Relaxed structures: F-43m BeTe(110) on Fd-3m Si(100)

4 cells of BeTe(110) on 6 of Si(100), with [001] along [001]; the film is strained by +2.1% and −3.8% in the plane and +1.2% along its normal. The learned potential PET-MAD placed the film on the substrate, for up to three pairs of terminations. DFT then relaxed up to 6 Å on each side of the interface, with the rest of the substrate held and the rest of the film rigid, and the same atoms of each slab alone.

The interface (40 Be, 12 H, 102 Si and 40 Te atoms), relaxed in r2SCAN+rVV10:
194
Lattice="3.8403 3.8403 0 -11.5209 11.5209 0 0 0 57.6" pbc="T T F"
H -1.918 5.5 7.126
H 1.923 5.5 7.126
H -5.758 9.34 7.126
H -1.918 9.34 7.126
H -9.598 13.18 7.126
H -5.758 13.18 7.126
H -1.926 3.691 8.275
H 1.915 3.691 8.275
H -5.766 7.531 8.275
H -1.926 7.531 8.275
H -9.606 11.371 8.275
H -5.766 11.371 8.275
Si -1.921 2.223 8.499
Si 1.92 2.223 8.499
Si -5.761 6.063 8.499
Si -1.921 6.063 8.499
Si -9.601 9.904 8.499
Si -5.761 9.904 8.499
Si -0.001 1.895 9.79
Si -3.842 5.736 9.79
Si -0.001 5.736 9.79
Si -7.682 9.576 9.79
Si -3.842 9.576 9.79
Si -7.682 13.416 9.79
Si 0 3.818 11.147
Si -3.84 7.658 11.147
Si 0 7.658 11.147
Si -7.68 11.498 11.147
Si -3.84 11.498 11.147
Si -7.68 15.339 11.147
Si -1.92 3.842 12.503
Si 1.92 3.842 12.503
Si -5.761 7.683 12.503
Si -1.92 7.683 12.503
Si -9.601 11.523 12.503
Si -5.761 11.523 12.503
Si -1.92 1.92 13.857
Si 1.92 1.92 13.857
Si -5.76 5.76 13.857
Si -1.92 5.76 13.857
Si -9.601 9.601 13.857
Si -5.76 9.601 13.857
Si 0 1.92 15.215
Si -3.84 5.76 15.215
Si 0 5.76 15.215
Si -7.681 9.601 15.215
Si -3.84 9.601 15.215
Si -7.681 13.441 15.215
Si 0 0 16.573
Si -3.84 3.84 16.573
Si 0 3.84 16.573
Si -7.681 7.681 16.573
Si -3.84 7.681 16.573
Si -7.681 11.521 16.573
Si -1.92 3.84 17.931
Si 1.92 3.84 17.931
Si -5.76 7.681 17.931
Si -1.92 7.681 17.931
Si -9.601 11.521 17.931
Si -5.76 11.521 17.931
Si -1.92 1.92 19.288
Si 1.92 1.92 19.288
Si -5.76 5.76 19.288
Si -1.92 5.76 19.288
Si -9.601 9.601 19.288
Si -5.76 9.601 19.288
Si 0 1.92 20.646
Si -3.84 5.76 20.646
Si 0 5.76 20.646
Si -7.681 9.601 20.646
Si -3.84 9.601 20.646
Si -7.681 13.441 20.646
Si 0 0 22.004
Si -3.84 3.84 22.004
Si 0 3.84 22.004
Si -7.681 7.681 22.004
Si -3.84 7.681 22.004
Si -7.681 11.521 22.004
Si -1.92 3.84 23.362
Si 1.92 3.84 23.362
Si -5.76 7.681 23.362
Si -1.92 7.681 23.362
Si -9.601 11.521 23.362
Si -5.76 11.521 23.362
Si -1.92 1.92 24.719
Si 1.92 1.92 24.719
Si -5.76 5.76 24.719
Si -1.92 5.76 24.719
Si -9.601 9.601 24.719
Si -5.76 9.601 24.719
Si 0 1.921 25.996
Si -3.843 5.769 25.992
Si 0.002 5.763 26.088
Si -7.682 9.585 26.092
Si -3.842 9.634 26.154
Si -7.68 13.396 26.153
Si -0.034 0.071 27.375
Si -0.012 3.777 27.375
Si -3.837 3.914 27.364
Si -3.814 7.604 27.389
Si -7.709 7.76 27.576
Si -7.66 11.415 27.569
Si -1.924 3.896 28.707
Si 1.895 3.852 28.737
Si -1.879 7.585 28.738
Si -5.666 7.711 28.801
Si -9.699 11.554 28.789
Si -5.756 11.428 29.116
Si 1.165 5.802 29.86
Si -2.424 9.538 29.887
Si -6.774 13.518 30.032
Si -1.271 5.731 30.083
Si -9.246 13.505 30.102
Si -4.844 9.428 30.276
Be 0.997 1.935 31.983
Be -2.155 5.094 32.001
Te -4.668 5.728 32.039
Te -1.535 2.576 32.109
Be -5.183 8.244 32.171
Te -7.577 8.285 32.182
Te -10.311 11.006 32.321
Be -8.075 10.443 32.756
Te 1.643 3.003 34.127
Be 1.193 5.438 34.087
Te -1.221 6 34.079
Be -1.711 8.438 34.078
Te -4.096 8.875 34.229
Be -4.532 11.238 34.264
Te -6.936 11.685 34.346
Be -7.529 14.015 34.316
Be -2.161 5.014 36.142
Be 0.672 2.108 36.186
Te -1.72 2.582 36.15
Te -4.567 5.466 36.162
Be -5.035 7.859 36.208
Te -10.35 11.234 36.231
Te -7.428 8.348 36.259
Be -7.968 10.7 36.285
Te 1.663 3.067 38.217
Be 1.179 5.462 38.217
Te -1.217 5.947 38.217
Be -1.701 8.342 38.217
Te -4.098 8.827 38.217
Be -4.581 11.223 38.217
Te -6.978 11.707 38.217
Be -7.462 14.103 38.217
Be 0.699 2.102 40.238
Te -1.697 2.587 40.237
Be -2.181 4.982 40.238
Te -4.578 5.467 40.237
Be -5.061 7.862 40.238
Te -7.458 8.347 40.237
Be -7.942 10.743 40.238
Te -10.338 11.227 40.237
Te 1.663 3.067 42.257
Be 1.179 5.462 42.258
Te -1.217 5.947 42.257
Be -1.701 8.342 42.258
Te -4.098 8.827 42.257
Be -4.581 11.223 42.258
Te -6.978 11.707 42.257
Be -7.462 14.103 42.258
Be 0.699 2.102 44.279
Te -1.697 2.587 44.278
Be -2.181 4.982 44.279
Te -4.578 5.467 44.278
Be -5.061 7.862 44.279
Te -7.458 8.347 44.278
Be -7.942 10.743 44.279
Te -10.338 11.227 44.278
Te 1.653 3.059 46.3
Be 1.167 5.453 46.265
Te -1.227 5.939 46.3
Be -1.713 8.334 46.265
Te -4.107 8.819 46.3
Be -4.593 11.214 46.265
Te -6.987 11.699 46.3
Be -7.474 14.094 46.265
Te -1.703 2.583 48.277
Te -4.583 5.463 48.277
Te -7.463 8.344 48.277
Te -10.343 11.224 48.277
Be 0.706 2.112 48.374
Be -2.175 4.992 48.374
Be -5.055 7.873 48.374
Be -7.935 10.753 48.374
Be 0.884 5.168 49.854
Be -1.996 8.048 49.854
Be -4.876 10.928 49.854
Be -7.756 13.809 49.854
Te 1.571 2.974 50.491
Te -1.309 5.854 50.491
Te -4.189 8.734 50.491
Te -7.069 11.615 50.491

The strained slab of F-43m BeTe(110) alone (40 Be and 40 Te atoms), relaxed in r2SCAN+rVV10:
80
Lattice="3.8403 3.8403 0 -11.5209 11.5209 0 0 0 32" pbc="T T F"
Te -1.795 2.483 6.757
Te -4.674 5.365 6.756
Te -7.556 8.245 6.758
Te -10.437 11.124 6.758
Be 0.399 1.799 7.396
Be -2.479 4.678 7.395
Be -5.361 7.559 7.394
Be -8.243 10.44 7.394
Be 1.179 5.463 8.874
Be -1.701 8.342 8.873
Be -4.583 11.221 8.874
Be -7.462 14.102 8.875
Te 1.652 3.054 8.971
Te -1.228 5.933 8.971
Te -4.109 8.811 8.97
Te -6.991 11.693 8.97
Te -1.712 2.57 10.947
Te -4.592 5.449 10.946
Te -7.473 8.329 10.946
Te -10.353 11.211 10.947
Be 0.683 2.085 10.983
Be -2.197 4.965 10.982
Be -5.078 7.845 10.983
Be -7.958 10.726 10.983
Te 1.658 3.058 12.97
Be 1.174 5.453 12.971
Te -1.222 5.938 12.97
Be -1.706 8.333 12.971
Te -4.103 8.818 12.97
Be -4.587 11.214 12.971
Te -6.983 11.698 12.97
Be -7.467 14.094 12.971
Be 0.694 2.093 14.991
Te -1.702 2.578 14.99
Be -2.186 4.973 14.991
Te -4.583 5.458 14.99
Be -5.067 7.853 14.991
Te -7.463 8.338 14.99
Be -7.947 10.733 14.991
Te -10.343 11.218 14.99
Te 1.658 3.058 17.011
Be 1.174 5.453 17.012
Te -1.222 5.938 17.011
Be -1.706 8.333 17.012
Te -4.103 8.818 17.011
Be -4.587 11.214 17.012
Te -6.983 11.698 17.011
Be -7.467 14.094 17.012
Be 0.694 2.093 19.032
Te -1.702 2.578 19.031
Be -2.186 4.973 19.032
Te -4.583 5.458 19.031
Be -5.067 7.853 19.032
Te -7.463 8.338 19.031
Be -7.947 10.733 19.032
Te -10.343 11.218 19.031
Be 1.162 5.444 21.019
Be -1.718 8.325 21.019
Be -4.598 11.205 21.019
Be -7.479 14.085 21.019
Te 1.648 3.05 21.053
Te -1.232 5.93 21.053
Te -4.112 8.81 21.053
Te -6.993 11.69 21.053
Te -1.708 2.574 23.03
Te -4.588 5.454 23.03
Te -7.468 8.334 23.03
Te -10.348 11.215 23.03
Be 0.7 2.103 23.127
Be -2.18 4.983 23.127
Be -5.06 7.864 23.127
Be -7.94 10.744 23.127
Be 0.879 5.159 24.607
Be -2.001 8.039 24.607
Be -4.881 10.919 24.607
Be -7.762 13.799 24.607
Te 1.566 2.965 25.244
Te -1.314 5.845 25.244
Te -4.194 8.725 25.244
Te -7.074 11.605 25.244
